Relaxed surfaces of DyO2 (P-3m1)

Miller indices refer to the conventional cell with roughly a = 3.7 Å, c = 6.6 Å. A slab's termination, or an adsorbate's site, needn't be the most stable one. Unless it was free, the lattice is the bulk crystal's, which may come from another functional.

A (01-11) slab (10 Dy and 20 O atoms), relaxed in r2SCAN with the first 8 atoms held:
30
Lattice="3.6997 0 0 -1.8498 7.5692 0 0 0 28.6171" pbc="T T F"
O 1.85 4.62 12.239
O 1.85 7.018 13.476
O 0 3.384 13.995
Dy 1.85 0.466 14.179
Dy 1.85 4.959 14.438
O 0 2.041 14.622
O 0 5.976 15.141
O 1.85 0.805 16.378
O 1.85 3.447 7.882
O 1.85 6.162 8.302
Dy 0 4.566 8.433
O 1.85 7.544 8.873
Dy 1.85 1.565 9.021
O 0 2.58 9.728
O 0 5.427 10.453
Dy 1.85 6.539 11.144
O 1.85 0.577 11.206
Dy 0 3.469 11.727
O 1.85 1.804 12.059
O 1.85 3.621 16.558
Dy 0 1.956 16.89
O 1.85 4.848 17.411
Dy 0 6.455 17.473
O 1.85 7.568 18.164
O 0 2.845 18.889
Dy 1.85 3.86 19.596
O 0 5.45 19.744
Dy 0 0.859 20.184
O 0 6.832 20.315
O 1.85 1.978 20.735
